Relaxed structures from a DFT study of these cases:
- bis(ethylcyclopentadienyl)ruthenium adsorbed on a full inhibitor layer of benzenethiol (bound by PhSH → C6H5* + S* + ½ H2; 1.9 per nm²) on bare Ru(0001)
- the reaction [S]* + Ru(EtCp)2 → EtCp* + [S]Ru(EtCp) (Ru(EtCp)2 = bis(ethylcyclopentadienyl)ruthenium) at a full inhibitor layer of benzenethiol (bound by PhSH → C6H5* + S* + ½ H2; 1.9 per nm²) on bare Ru(0001)
- the reaction Ru(EtCp)2 → C14H17Ru* + H* (by C-H scission; Ru(EtCp)2 = bis(ethylcyclopentadienyl)ruthenium) at a full inhibitor layer of benzenethiol (bound by PhSH → C6H5* + S* + ½ H2; 1.9 per nm²) on bare Ru(0001)
- bis(ethylcyclopentadienyl)ruthenium adsorbed on a full inhibitor layer of benzenethiol (bound by PhSH → C6H5* + S* + ½ H2; 1.9 per nm²), less one molecule per cell, on bare Ru(0001)
- the reaction Ru(EtCp)2 → C14H17Ru* + H* (by C-H scission; Ru(EtCp)2 = bis(ethylcyclopentadienyl)ruthenium) at a full inhibitor layer of benzenethiol (bound by PhSH → C6H5* + S* + ½ H2; 1.9 per nm²), less one molecule per cell, on bare Ru(0001)

They can include metastable forms and reference structures, such as a clean host or a free molecule. Learned potentials proposed many of the starting structures, and made any amorphous part.

A slab (C32H33Ru101S3), relaxed in r2SCAN+rVV10 with the first 50 atoms held:
169
Lattice="13.485 0 0 -6.7425 11.6784 0 0 0 27.5" pbc="T T F"
Ru 0 1.557 6
Ru 2.697 1.557 6
Ru 5.394 1.557 6
Ru 8.091 1.557 6
Ru 10.788 1.557 6
Ru -1.349 3.893 6
Ru 1.348 3.893 6
Ru 4.045 3.893 6
Ru 6.742 3.893 6
Ru 9.439 3.893 6
Ru -2.697 6.229 6
Ru 0 6.229 6
Ru 2.697 6.229 6
Ru 5.394 6.229 6
Ru 8.091 6.229 6
Ru -4.046 8.564 6
Ru -1.349 8.564 6
Ru 1.348 8.564 6
Ru 4.045 8.564 6
Ru 6.742 8.564 6
Ru -5.394 10.9 6
Ru -2.697 10.9 6
Ru 0 10.9 6
Ru 2.697 10.9 6
Ru 5.394 10.9 6
Ru 1.348 0.779 8.126
Ru 4.045 0.779 8.126
Ru 6.742 0.779 8.126
Ru 9.439 0.779 8.126
Ru 12.136 0.779 8.126
Ru 0 3.114 8.126
Ru 2.697 3.114 8.126
Ru 5.394 3.114 8.126
Ru 8.091 3.114 8.126
Ru 10.788 3.114 8.126
Ru -1.349 5.45 8.126
Ru 1.348 5.45 8.126
Ru 4.045 5.45 8.126
Ru 6.742 5.45 8.126
Ru 9.439 5.45 8.126
Ru -2.697 7.786 8.126
Ru 0 7.786 8.126
Ru 2.697 7.786 8.126
Ru 5.394 7.786 8.126
Ru 8.091 7.786 8.126
Ru -4.046 10.121 8.126
Ru -1.349 10.121 8.126
Ru 1.348 10.121 8.126
Ru 4.045 10.121 8.126
Ru 6.742 10.121 8.126
Ru 10.787 1.55 10.217
Ru -0.004 1.568 10.228
Ru 2.693 1.56 10.221
Ru 5.395 1.567 10.235
Ru 8.095 1.561 10.238
Ru 6.742 3.889 10.233
Ru 9.432 3.894 10.236
Ru -2.705 6.227 10.25
Ru 0.012 6.221 10.234
Ru 2.684 6.23 10.248
Ru 5.389 6.227 10.249
Ru 8.091 6.23 10.231
Ru 1.347 8.548 10.245
Ru 4.029 8.549 10.237
Ru -1.341 8.568 10.243
Ru 6.746 8.57 10.24
Ru -0.005 10.896 10.231
Ru 2.7 10.894 10.239
Ru 5.41 10.895 10.231
Ru -1.351 3.905 10.253
Ru 1.354 3.89 10.251
Ru 4.043 3.872 10.263
Ru -4.045 8.567 10.252
Ru -5.392 10.884 10.281
Ru -2.706 10.888 10.272
Ru 1.283 0.782 12.309
Ru 4.071 0.788 12.325
Ru 6.765 0.761 12.301
Ru 9.454 0.786 12.312
Ru 12.125 0.793 12.284
Ru 0.004 3.118 12.275
Ru 5.42 3.121 12.332
Ru 8.09 3.12 12.331
Ru 10.781 3.089 12.289
Ru -1.323 5.41 12.334
Ru 4.017 5.434 12.272
Ru 6.775 5.441 12.287
Ru 1.387 5.455 12.296
Ru -0.002 7.739 12.347
Ru 8.079 7.799 12.275
Ru -2.728 7.85 12.35
Ru -1.303 10.129 12.339
Ru 1.363 10.131 12.291
Ru 4.033 10.106 12.293
Ru 2.693 3.108 12.356
Ru 9.443 5.436 12.365
Ru 5.423 7.696 12.365
Ru 2.654 7.753 12.395
Ru 6.705 10.071 12.371
Ru -4.064 10.162 12.407
S 10.825 1.593 14.046
C -2.932 6.028 13.992
C 3.817 8.288 13.995
C -4.128 11.51 14.032
S 6.749 3.965 14.056
S 0.126 10.935 14.061
C 1.389 0.545 14.396
C 3.836 0.519 14.435
C -1.721 5.334 14.429
C -3.032 7.418 14.425
C 4.884 7.39 14.403
C 3.965 9.687 14.399
C 1.405 1.973 14.482
C 2.642 2.702 14.54
C -0.526 6.095 14.55
C -0.543 7.533 14.521
C 6.208 7.917 14.486
C 6.428 9.355 14.543
C 3.844 1.928 14.598
C -1.84 8.169 14.572
C 5.282 10.19 14.615
H 4.681 6.359 14.693
H 0.519 0.024 14.764
H 0.485 2.479 14.783
H -1.768 4.307 14.777
H 7.011 7.254 14.805
H -3.974 7.827 14.777
H 3.117 10.24 14.789
H -2.066 11.633 14.813
H 0.39 5.601 14.87
H 0.302 8.063 14.95
H -1.902 9.185 14.943
H 4.752 2.399 14.958
H 2.646 3.698 14.972
H 7.361 9.697 14.98
H 5.379 11.195 15.004
H 7.858 1.686 15.423
H 9.122 4.045 15.636
C 8.499 1.985 16.239
C 9.174 3.24 16.355
H -3.327 5.889 16.727
H 5.808 0.487 17.118
H 5.074 3.316 17.099
H 4.151 1.067 17.3
C 8.854 1.188 17.367
H -1.645 4.181 17.511
H 8.514 0.182 17.564
C 9.948 3.231 17.558
H 6.46 5.544 17.681
C 4.947 0.504 17.792
C -3.122 5.721 17.785
H -2.152 11.159 17.924
Ru 7.821 2.984 18.046
C 5.694 3.459 17.971
C 10.877 4.306 18.027
H -2.391 6.467 18.105
C 9.741 1.958 18.182
C 6.43 4.645 18.277
H 9.432 5.884 18.331
C 5.922 2.498 19.008
C 5.321 1.133 19.127
H 10.194 1.635 19.108
H 11.082 4.158 19.092
C 7.108 4.432 19.515
H 6.028 0.49 19.659
H 4.427 1.192 19.761
C 6.798 3.111 19.962
H 7.733 5.144 20.03
H 7.15 2.65 20.871

A slab (C32H33Ru101S3), relaxed in r2SCAN+rVV10 with the first 50 atoms held:
169
Lattice="13.485 0 0 -6.7425 11.6784 0 0 0 27.5" pbc="T T F"
Ru 0 1.557 6
Ru 2.697 1.557 6
Ru 5.394 1.557 6
Ru 8.091 1.557 6
Ru 10.788 1.557 6
Ru -1.349 3.893 6
Ru 1.348 3.893 6
Ru 4.045 3.893 6
Ru 6.742 3.893 6
Ru 9.439 3.893 6
Ru -2.697 6.229 6
Ru 0 6.229 6
Ru 2.697 6.229 6
Ru 5.394 6.229 6
Ru 8.091 6.229 6
Ru -4.046 8.564 6
Ru -1.349 8.564 6
Ru 1.348 8.564 6
Ru 4.045 8.564 6
Ru 6.742 8.564 6
Ru -5.394 10.9 6
Ru -2.697 10.9 6
Ru 0 10.9 6
Ru 2.697 10.9 6
Ru 5.394 10.9 6
Ru 1.348 0.779 8.126
Ru 4.045 0.779 8.126
Ru 6.742 0.779 8.126
Ru 9.439 0.779 8.126
Ru 12.136 0.779 8.126
Ru 0 3.114 8.126
Ru 2.697 3.114 8.126
Ru 5.394 3.114 8.126
Ru 8.091 3.114 8.126
Ru 10.788 3.114 8.126
Ru -1.349 5.45 8.126
Ru 1.348 5.45 8.126
Ru 4.045 5.45 8.126
Ru 6.742 5.45 8.126
Ru 9.439 5.45 8.126
Ru -2.697 7.786 8.126
Ru 0 7.786 8.126
Ru 2.697 7.786 8.126
Ru 5.394 7.786 8.126
Ru 8.091 7.786 8.126
Ru -4.046 10.121 8.126
Ru -1.349 10.121 8.126
Ru 1.348 10.121 8.126
Ru 4.045 10.121 8.126
Ru 6.742 10.121 8.126
Ru 10.787 1.549 10.217
Ru -0.007 1.569 10.23
Ru 2.693 1.561 10.221
Ru 5.394 1.568 10.236
Ru 8.094 1.559 10.236
Ru 6.742 3.89 10.235
Ru 9.432 3.895 10.235
Ru -2.707 6.229 10.249
Ru 0.014 6.221 10.231
Ru 2.686 6.231 10.247
Ru 5.391 6.225 10.25
Ru 8.09 6.23 10.233
Ru 1.347 8.549 10.246
Ru -1.342 8.569 10.244
Ru 4.029 8.55 10.236
Ru 6.746 8.57 10.24
Ru -0.007 10.897 10.231
Ru 2.7 10.893 10.241
Ru 5.409 10.897 10.233
Ru -1.351 3.905 10.25
Ru 1.354 3.89 10.251
Ru 4.044 3.872 10.263
Ru -4.045 8.567 10.253
Ru -5.392 10.884 10.279
Ru -2.707 10.889 10.272
Ru 1.28 0.78 12.303
Ru 4.068 0.792 12.33
Ru 6.762 0.764 12.301
Ru 9.449 0.787 12.313
Ru 12.117 0.799 12.291
Ru 0.001 3.12 12.275
Ru 5.422 3.121 12.335
Ru 8.095 3.116 12.326
Ru 10.78 3.093 12.287
Ru -1.321 5.415 12.318
Ru 4.018 5.434 12.273
Ru 6.778 5.439 12.294
Ru 1.39 5.457 12.295
Ru 0 7.741 12.349
Ru 8.078 7.8 12.277
Ru -1.308 10.128 12.339
Ru 1.361 10.131 12.292
Ru 4.032 10.107 12.296
Ru 2.692 3.11 12.354
Ru 9.45 5.436 12.369
Ru 5.421 7.696 12.361
Ru 2.654 7.752 12.394
Ru -2.729 7.854 12.354
Ru 6.705 10.072 12.367
Ru -4.067 10.166 12.408
C -2.91 6.032 13.986
C 3.819 8.281 13.993
C -4.135 11.518 14.033
S 10.794 1.606 14.057
S 6.779 3.942 14.056
S 0.115 10.939 14.055
C 3.826 0.53 14.444
C 1.378 0.552 14.392
C -1.681 5.364 14.414
C -3.04 7.415 14.429
C 4.894 7.39 14.397
C 3.956 9.68 14.401
C 1.391 1.98 14.476
C 2.627 2.711 14.534
C -0.504 6.153 14.544
C -0.552 7.587 14.522
C 6.213 7.935 14.466
C 6.421 9.374 14.539
C 3.829 1.94 14.603
C -1.866 8.193 14.572
C 5.266 10.196 14.624
H 4.704 6.361 14.698
H 0.51 0.03 14.76
H 0.471 2.485 14.775
H -1.7 4.342 14.772
H 7.028 7.281 14.769
H -3.99 7.799 14.787
H 3.101 10.224 14.785
H -2.074 11.647 14.827
H 0.422 5.677 14.862
H -1.952 9.206 14.948
H 4.73 2.415 14.967
H 2.624 3.709 14.959
H 0.28 8.135 14.95
H 7.351 9.719 14.979
H 5.352 11.202 15.014
H 9.599 3.698 15.526
H 8.021 5.803 15.988
H 6.775 1.669 16.065
H 8.562 0.076 16.172
C 9.476 4.189 16.481
C 8.634 5.316 16.732
H 5.24 3.765 16.82
H 9.801 1.011 16.996
C 9.133 0.155 17.1
C 6.66 2.045 17.073
H 6.846 7.577 17.172
H 2.993 10.928 17.201
C 5.85 3.156 17.471
C 10.09 3.821 17.718
H 10.785 3.007 17.867
Ru 7.93 3.614 17.889
C 8.707 5.648 18.123
H 6.028 6.356 18.146
C 7.329 1.535 18.233
C 6.71 7.208 18.19
C 8.215 0.33 18.304
H 0.838 11.118 18.406
C 9.611 4.714 18.727
C 8.038 6.795 18.814
H 8.721 7.655 18.809
H 6.238 8.005 18.766
C 6.01 3.338 18.88
H 8.808 0.388 19.221
C 6.923 2.343 19.345
H 5.531 4.095 19.484
H 9.881 4.694 19.774
H 7.891 6.531 19.865
H 7.259 2.214 20.364

A slab (C18H15Ru100S3), relaxed in r2SCAN+rVV10 with the first 50 atoms held:
136
Lattice="13.485 0 0 -6.7425 11.6784 0 0 0 22.5" pbc="T T F"
Ru 0 1.557 6
Ru 2.697 1.557 6
Ru 5.394 1.557 6
Ru 8.091 1.557 6
Ru 10.788 1.557 6
Ru -1.349 3.893 6
Ru 1.348 3.893 6
Ru 4.045 3.893 6
Ru 6.742 3.893 6
Ru 9.439 3.893 6
Ru -2.697 6.229 6
Ru 0 6.229 6
Ru 2.697 6.229 6
Ru 5.394 6.229 6
Ru 8.091 6.229 6
Ru -4.046 8.564 6
Ru -1.349 8.564 6
Ru 1.348 8.564 6
Ru 4.045 8.564 6
Ru 6.742 8.564 6
Ru -5.394 10.9 6
Ru -2.697 10.9 6
Ru 0 10.9 6
Ru 2.697 10.9 6
Ru 5.394 10.9 6
Ru 1.348 0.779 8.126
Ru 4.045 0.779 8.126
Ru 6.742 0.779 8.126
Ru 9.439 0.779 8.126
Ru 12.136 0.779 8.126
Ru 0 3.114 8.126
Ru 2.697 3.114 8.126
Ru 5.394 3.114 8.126
Ru 8.091 3.114 8.126
Ru 10.788 3.114 8.126
Ru -1.349 5.45 8.126
Ru 1.348 5.45 8.126
Ru 4.045 5.45 8.126
Ru 6.742 5.45 8.126
Ru 9.439 5.45 8.126
Ru -2.697 7.786 8.126
Ru 0 7.786 8.126
Ru 2.697 7.786 8.126
Ru 5.394 7.786 8.126
Ru 8.091 7.786 8.126
Ru -4.046 10.121 8.126
Ru -1.349 10.121 8.126
Ru 1.348 10.121 8.126
Ru 4.045 10.121 8.126
Ru 6.742 10.121 8.126
Ru -0.012 1.573 10.235
Ru 2.69 1.566 10.224
Ru 5.396 1.57 10.238
Ru 8.089 1.559 10.239
Ru 10.791 1.56 10.225
Ru 6.745 3.898 10.241
Ru 9.441 3.878 10.214
Ru -2.701 6.233 10.242
Ru 2.686 6.23 10.231
Ru -4.043 8.559 10.245
Ru -1.351 8.574 10.244
Ru 1.353 8.553 10.233
Ru -0.005 10.903 10.222
Ru 2.707 10.899 10.245
Ru -1.351 3.903 10.275
Ru 1.361 3.89 10.261
Ru 4.044 3.884 10.258
Ru 0.005 6.221 10.254
Ru 5.396 6.243 10.259
Ru 8.093 6.232 10.253
Ru 4.04 8.55 10.253
Ru 6.742 8.566 10.285
Ru -5.382 10.888 10.26
Ru -2.709 10.89 10.264
Ru 5.404 10.9 10.251
Ru 1.273 0.793 12.341
Ru 4.059 0.794 12.305
Ru 6.757 0.753 12.318
Ru 9.443 0.802 12.312
Ru 12.118 0.777 12.307
Ru 0.01 3.147 12.293
Ru 5.42 3.129 12.332
Ru 8.085 3.132 12.326
Ru 10.778 3.153 12.34
Ru -1.333 5.446 12.3
Ru 1.353 5.475 12.295
Ru 4.016 5.45 12.269
Ru 6.74 5.455 12.309
Ru 9.464 5.47 12.322
Ru -2.644 7.799 12.337
Ru 0.049 7.758 12.275
Ru 8.111 7.816 12.346
Ru -1.321 10.115 12.322
Ru 1.349 10.132 12.278
Ru 4.057 10.099 12.326
Ru 6.739 10.132 12.296
Ru 2.688 3.116 12.377
Ru 2.674 7.771 12.368
Ru 5.394 7.772 12.358
Ru -4.042 10.16 12.396
S 10.789 1.582 14.048
C 9.686 6.57 14.025
C 3.727 8.308 14.045
C -4.131 11.477 14.011
S 6.767 3.942 14.067
S 0.059 10.855 14.058
C 1.314 0.341 14.403
C 3.767 0.599 14.414
H -1.669 6.106 14.364
C -2.457 6.88 14.437
C 1.171 1.763 14.486
C 2.337 2.626 14.544
H 4.553 6.325 14.505
H 2.82 10.259 14.47
C 3.613 2.004 14.61
H 7.618 6.962 14.583
C 8.641 7.325 14.65
C 4.669 7.401 14.646
C 3.693 9.627 14.618
H -6.239 11.366 14.722
H 4.653 0.112 14.802
H 0.211 2.174 14.796
H 4.457 2.573 14.981
H 2.214 3.615 14.973
C -2.189 7.966 15.3
C -4.547 8.374 15.529
H -1.163 8.178 15.58
C 4.603 10.025 15.604
C 5.517 7.81 15.684
C -3.232 8.718 15.823
H 8.124 8.928 15.978
H 4.529 11.031 16.002
C 5.522 9.127 16.129
H 6.139 7.069 16.175
H -3.019 9.558 16.472
H 6.173 9.428 16.941

A slab (C32H33Ru101S3), relaxed in r2SCAN+rVV10 with the first 50 atoms held:
169
Lattice="13.485 0 0 -6.7425 11.6784 0 0 0 27.5" pbc="T T F"
Ru 0 1.557 6
Ru 2.697 1.557 6
Ru 5.394 1.557 6
Ru 8.091 1.557 6
Ru 10.788 1.557 6
Ru -1.349 3.893 6
Ru 1.348 3.893 6
Ru 4.045 3.893 6
Ru 6.742 3.893 6
Ru 9.439 3.893 6
Ru -2.697 6.229 6
Ru 0 6.229 6
Ru 2.697 6.229 6
Ru 5.394 6.229 6
Ru 8.091 6.229 6
Ru -4.046 8.564 6
Ru -1.349 8.564 6
Ru 1.348 8.564 6
Ru 4.045 8.564 6
Ru 6.742 8.564 6
Ru -5.394 10.9 6
Ru -2.697 10.9 6
Ru 0 10.9 6
Ru 2.697 10.9 6
Ru 5.394 10.9 6
Ru 1.348 0.779 8.126
Ru 4.045 0.779 8.126
Ru 6.742 0.779 8.126
Ru 9.439 0.779 8.126
Ru 12.136 0.779 8.126
Ru 0 3.114 8.126
Ru 2.697 3.114 8.126
Ru 5.394 3.114 8.126
Ru 8.091 3.114 8.126
Ru 10.788 3.114 8.126
Ru -1.349 5.45 8.126
Ru 1.348 5.45 8.126
Ru 4.045 5.45 8.126
Ru 6.742 5.45 8.126
Ru 9.439 5.45 8.126
Ru -2.697 7.786 8.126
Ru 0 7.786 8.126
Ru 2.697 7.786 8.126
Ru 5.394 7.786 8.126
Ru 8.091 7.786 8.126
Ru -4.046 10.121 8.126
Ru -1.349 10.121 8.126
Ru 1.348 10.121 8.126
Ru 4.045 10.121 8.126
Ru 6.742 10.121 8.126
Ru 5.397 1.567 10.247
Ru 8.082 1.565 10.246
Ru 10.803 1.56 10.23
Ru 4.044 3.891 10.236
Ru 6.746 3.896 10.231
Ru 9.446 3.868 10.241
Ru -2.702 6.231 10.25
Ru -0.007 6.217 10.242
Ru 2.689 6.241 10.234
Ru 5.4 6.242 10.25
Ru -4.046 8.554 10.231
Ru -1.352 8.576 10.241
Ru 1.349 8.558 10.224
Ru -5.381 10.891 10.245
Ru -2.703 10.885 10.239
Ru -0.005 10.904 10.22
Ru 2.703 10.893 10.24
Ru 5.402 10.9 10.25
Ru 0 1.563 10.27
Ru 2.682 1.575 10.254
Ru -1.345 3.877 10.292
Ru 1.352 3.889 10.268
Ru 8.092 6.228 10.251
Ru 4.042 8.549 10.251
Ru 6.742 8.567 10.277
Ru 12.151 0.747 12.32
Ru 4.044 0.807 12.286
Ru 6.749 0.763 12.323
Ru 9.404 0.783 12.294
Ru 2.745 3.148 12.312
Ru 5.355 3.109 12.332
Ru 8.055 3.132 12.338
Ru -1.366 5.447 12.291
Ru 4.024 5.439 12.256
Ru 1.381 5.491 12.299
Ru 6.73 5.452 12.306
Ru 9.439 5.49 12.317
Ru -2.652 7.809 12.338
Ru 0.031 7.781 12.258
Ru 2.693 7.796 12.33
Ru 8.091 7.797 12.329
Ru -1.338 10.116 12.315
Ru 1.338 10.132 12.283
Ru 4.061 10.101 12.313
Ru -4.035 10.169 12.321
Ru 6.739 10.153 12.29
Ru 1.358 0.728 12.36
Ru 5.401 7.778 12.358
Ru 0.027 3.215 12.461
Ru 10.778 3.183 12.451
H 1.403 2.32 13.287
S 10.752 1.427 14
S 6.649 3.919 14.05
C 9.619 6.651 13.993
C 3.733 8.246 14.042
S 0.03 10.856 14.065
C -4.311 11.165 14.123
H 4.443 0.411 14.223
H 1.728 5.745 14.391
H -1.77 6.157 14.36
H 4.477 6.216 14.449
C -2.525 6.955 14.423
H 2.937 10.253 14.412
C -0.178 3.607 14.483
H 0.178 6.583 14.502
H 7.544 6.934 14.611
C 3.735 9.547 14.65
H 7.214 10.323 14.587
C 3.431 0.326 14.677
C 4.601 7.283 14.657
C 8.562 7.306 14.708
H -0.339 1.429 14.916
C -5.471 10.995 14.915
C 0.868 5.954 15.09
H 8.82 4.806 15.17
C -0.38 2.435 15.296
C -2.274 7.986 15.361
C 0.259 4.654 15.45
Ru 11.047 2.968 15.626
H -1.249 8.228 15.627
H 8.272 2.251 15.734
C -4.638 8.227 15.715
C 4.562 9.86 15.727
C 5.383 7.605 15.776
C 3.312 0.926 15.922
H 1.83 7.718 15.869
C 9.266 4.232 15.96
C -3.329 8.621 15.993
H 4.515 10.861 16.144
C 1.421 6.778 16.242
C -5.573 11.545 16.192
H 4.108 1.564 16.29
C 8.97 2.883 16.268
H 5.955 6.819 16.259
H 8.032 8.647 16.288
C 5.383 8.892 16.296
C 2.184 0.668 16.698
C -0.338 2.805 16.656
C 0.155 4.165 16.724
H -3.138 9.4 16.722
H 2.213 6.241 16.768
H -6.46 11.35 16.786
C 10.277 4.688 16.868
H -2.762 5.672 16.88
H 0.629 7.009 16.959
H 5.975 9.125 17.175
H 9.332 0.403 17.315
C 9.82 2.456 17.342
H -0.337 2.113 17.485
H 0.365 4.707 17.636
H 2.097 1.101 17.687
C 10.597 3.613 17.724
H 11.77 0.47 17.901
C 9.716 1.134 18.033
H 11.333 3.639 18.512
C 11.004 0.622 18.663
H 8.946 1.223 18.81
H 4.091 11.348 19.168
H 11.399 1.324 19.401

A slab (C32H33Ru101S3), relaxed in r2SCAN+rVV10 with the first 50 atoms held:
169
Lattice="13.485 0 0 -6.7425 11.6784 0 0 0 27.5" pbc="T T F"
Ru 0 1.557 6
Ru 2.697 1.557 6
Ru 5.394 1.557 6
Ru 8.091 1.557 6
Ru 10.788 1.557 6
Ru -1.349 3.893 6
Ru 1.348 3.893 6
Ru 4.045 3.893 6
Ru 6.742 3.893 6
Ru 9.439 3.893 6
Ru -2.697 6.229 6
Ru 0 6.229 6
Ru 2.697 6.229 6
Ru 5.394 6.229 6
Ru 8.091 6.229 6
Ru -4.046 8.564 6
Ru -1.349 8.564 6
Ru 1.348 8.564 6
Ru 4.045 8.564 6
Ru 6.742 8.564 6
Ru -5.394 10.9 6
Ru -2.697 10.9 6
Ru 0 10.9 6
Ru 2.697 10.9 6
Ru 5.394 10.9 6
Ru 1.348 0.779 8.126
Ru 4.045 0.779 8.126
Ru 6.742 0.779 8.126
Ru 9.439 0.779 8.126
Ru 12.136 0.779 8.126
Ru 0 3.114 8.126
Ru 2.697 3.114 8.126
Ru 5.394 3.114 8.126
Ru 8.091 3.114 8.126
Ru 10.788 3.114 8.126
Ru -1.349 5.45 8.126
Ru 1.348 5.45 8.126
Ru 4.045 5.45 8.126
Ru 6.742 5.45 8.126
Ru 9.439 5.45 8.126
Ru -2.697 7.786 8.126
Ru 0 7.786 8.126
Ru 2.697 7.786 8.126
Ru 5.394 7.786 8.126
Ru 8.091 7.786 8.126
Ru -4.046 10.121 8.126
Ru -1.349 10.121 8.126
Ru 1.348 10.121 8.126
Ru 4.045 10.121 8.126
Ru 6.742 10.121 8.126
Ru 10.797 1.548 10.213
Ru 8.088 1.567 10.241
Ru 1.362 3.902 10.249
Ru 4.047 3.891 10.24
Ru 6.751 3.898 10.235
Ru 9.444 3.894 10.226
Ru -2.717 6.22 10.248
Ru 2.68 6.231 10.231
Ru -4.05 8.554 10.227
Ru 1.353 8.562 10.228
Ru 4.044 8.554 10.247
Ru -5.381 10.898 10.226
Ru -2.695 10.896 10.238
Ru 0.001 10.904 10.224
Ru 2.697 10.899 10.245
Ru 0.008 1.554 10.253
Ru 2.686 1.57 10.257
Ru 5.399 1.566 10.252
Ru -1.352 3.903 10.261
Ru -0.011 6.209 10.258
Ru 5.404 6.239 10.255
Ru 8.107 6.217 10.271
Ru -1.349 8.571 10.25
Ru 6.739 8.565 10.271
Ru 5.402 10.9 10.257
Ru 4.05 0.814 12.285
Ru 6.76 0.77 12.325
Ru 9.443 0.801 12.307
Ru 12.116 0.787 12.307
Ru 0.043 3.145 12.324
Ru 2.756 3.13 12.313
Ru 5.356 3.091 12.342
Ru 8.074 3.135 12.335
Ru 10.768 3.132 12.332
Ru 4.018 5.432 12.261
Ru 6.729 5.441 12.308
Ru -2.687 7.84 12.29
Ru 0.028 7.785 12.278
Ru 2.738 7.79 12.309
Ru 5.388 7.778 12.336
Ru 8.068 7.779 12.337
Ru -1.34 10.129 12.318
Ru 1.341 10.138 12.29
Ru 4.051 10.117 12.307
Ru -4.003 10.157 12.291
Ru 6.755 10.158 12.312
Ru 1.349 0.723 12.405
Ru -1.353 5.377 12.37
Ru 1.341 5.499 12.369
Ru 9.501 5.491 12.481
H 1.455 2.274 13.291
S 6.672 3.897 14.049
C 9.405 6.866 14.033
C -4.429 11.136 14.03
S 10.797 1.558 14.059
C -0.36 4.846 14.076
C 3.779 8.094 14.083
H 7.052 10.135 14.117
S 0.012 10.884 14.068
H -0.113 7.739 14.285
H 3.193 10.208 14.277
C -5.836 11.114 14.317
H -0.517 2.562 14.413
H -1.94 7.06 14.373
H 4.351 6.014 14.472
C -2.902 7.547 14.516
C 0.733 5.72 14.564
H 7.288 6.66 14.562
C -0.127 3.545 14.691
C 8.18 7.27 14.67
C 3.784 9.376 14.707
H 4.241 0.153 14.784
C 4.391 7.05 14.824
H 1.556 7.668 14.86
C 3.166 0.127 14.96
Ru 11.126 3.973 15.006
C 0.592 7.172 14.952
H 8.273 1.946 15.312
C 1.552 4.908 15.444
C 0.412 0.005 15.527
C -2.96 8.58 15.456
C 1.03 3.658 15.552
C 8.172 8.245 15.679
H 6.096 11.613 15.745
H 8.405 4.873 15.792
H -2.041 9.073 15.75
H 2.42 5.283 15.973
C 4.295 9.579 15.982
C 2.666 0.645 16.134
H 1.458 2.841 16.105
C 4.904 7.255 16.106
C -4.163 8.914 16.06
C 9.335 4.505 16.194
H 7.236 8.458 16.18
C 8.688 1.989 16.323
C 1.287 0.566 16.423
C 9.635 3.138 16.446
C 0.08 7.395 16.378
H 4.215 10.56 16.438
H 9.229 1.052 16.476
H -0.905 6.958 16.531
C -3.032 5.303 16.599
H -2.994 6.378 16.582
H 0.032 8.463 16.601
H 5.322 6.415 16.651
C 4.841 8.513 16.694
H 3.34 1.112 16.845
H -4.203 9.68 16.823
C 10.98 3.093 16.956
H 6.955 3.006 17.14
C -2.013 4.432 17.076
H 0.772 6.933 17.086
H 6.874 1.244 17.228
H 11.514 2.19 17.219
C 7.54 2.103 17.328
H 0.912 0.967 17.359
H -1.034 4.721 17.431
H 5.201 8.66 17.706
H 7.907 2.14 18.356
